Relaxed structures: Au(111) on ZrO2(100) (polar orthorhombic hafnia structure)

The metal film is strained to fit the substrate, and the learned potential PET-MAD placed it. DFT then relaxed the substrate's upper half and the film's two nearest planes, with the rest of the film rigid.

The substrate's slab alone (48 O and 24 Zr atoms), relaxed in r2SCAN+rVV10:
72
Lattice="0 5.0843 0 -15.184 0 0 0 0 30.3847" pbc="T T F"
O -15.154 1.287 5.5
O -10.093 1.287 5.5
O -5.031 1.287 5.5
O -12.684 4.002 5.714
O -7.622 4.002 5.714
O -2.561 4.002 5.714
Zr -13.97 2.564 6.45
Zr -8.908 2.564 6.45
Zr -3.847 2.564 6.45
Zr -11.346 0.098 6.616
Zr -6.284 0.098 6.616
Zr -1.223 0.098 6.616
O -12.431 1.661 7.29
O -7.37 1.661 7.29
O -2.308 1.661 7.29
O -15.071 3.856 7.591
O -10.01 3.856 7.591
O -4.948 3.856 7.591
O -15.068 1.322 8.09
O -10.007 1.322 8.09
O -4.946 1.322 8.09
O -12.39 4.3 8.458
O -7.329 4.3 8.458
O -2.267 4.3 8.458
Zr -11.341 2.582 9.055
Zr -6.279 2.582 9.055
Zr -1.218 2.582 9.055
Zr -14.02 0.035 9.337
Zr -8.959 0.035 9.337
Zr -3.897 0.035 9.337
O -13.007 1.831 9.902
O -7.946 1.831 9.902
O -2.885 1.831 9.902
O -10.316 3.813 10.425
O -5.255 3.813 10.425
O -0.193 3.813 10.425
O -10.316 1.271 10.615
O -5.255 1.271 10.615
O -0.193 1.271 10.615
O -12.991 4.337 11.105
O -7.93 4.337 11.105
O -2.869 4.337 11.105
Zr -14.019 2.571 11.699
Zr -8.958 2.571 11.699
Zr -3.896 2.571 11.699
Zr -11.344 0.028 11.976
Zr -6.282 0.028 11.976
Zr -1.221 0.028 11.976
O -12.4 1.733 12.58
O -7.338 1.733 12.58
O -2.277 1.733 12.58
O -15.068 3.862 12.944
O -10.007 3.862 12.944
O -4.945 3.862 12.944
O -15.075 1.308 13.447
O -10.014 1.308 13.447
O -4.953 1.308 13.447
O -12.438 4.186 13.733
O -7.377 4.186 13.733
O -2.315 4.186 13.733
Zr -11.348 2.631 14.419
Zr -6.286 2.631 14.419
Zr -1.225 2.631 14.419
Zr -13.97 0.013 14.579
Zr -8.909 0.013 14.579
Zr -3.847 0.013 14.579
O -12.682 1.448 15.32
O -7.621 1.448 15.32
O -2.559 1.448 15.32
O -15.157 3.823 15.531
O -10.095 3.823 15.531
O -5.034 3.823 15.531

The strained film alone (40 Au atoms), relaxed in r2SCAN+rVV10:
40
Lattice="0 5.0843 0 -15.184 0 0 0 0 30.3847" pbc="T T F"
Au -12.192 0.688 17.909
Au -9.155 0.688 17.909
Au -6.119 0.688 17.909
Au -3.082 0.688 17.909
Au -0.045 0.688 17.909
Au -13.711 3.23 17.909
Au -10.674 3.23 17.909
Au -7.637 3.23 17.909
Au -4.6 3.23 17.909
Au -1.563 3.23 17.909
Au -12.192 2.421 20.201
Au -9.155 2.421 20.201
Au -6.118 2.421 20.201
Au -3.082 2.421 20.201
Au -0.045 2.421 20.201
Au -13.71 4.963 20.201
Au -10.673 4.963 20.201
Au -7.637 4.963 20.201
Au -4.6 4.963 20.201
Au -1.563 4.963 20.201
Au -13.707 1.606 22.469
Au -10.67 1.606 22.469
Au -7.634 1.606 22.469
Au -4.597 1.606 22.469
Au -1.56 1.606 22.469
Au -12.189 4.148 22.469
Au -9.152 4.148 22.469
Au -6.115 4.148 22.469
Au -3.078 4.148 22.469
Au -0.042 4.148 22.469
Au -12.189 0.759 24.837
Au -9.152 0.759 24.837
Au -6.115 0.759 24.837
Au -3.078 0.759 24.837
Au -0.042 0.759 24.837
Au -13.707 3.301 24.837
Au -10.67 3.301 24.837
Au -7.634 3.301 24.837
Au -4.597 3.301 24.837
Au -1.56 3.301 24.837
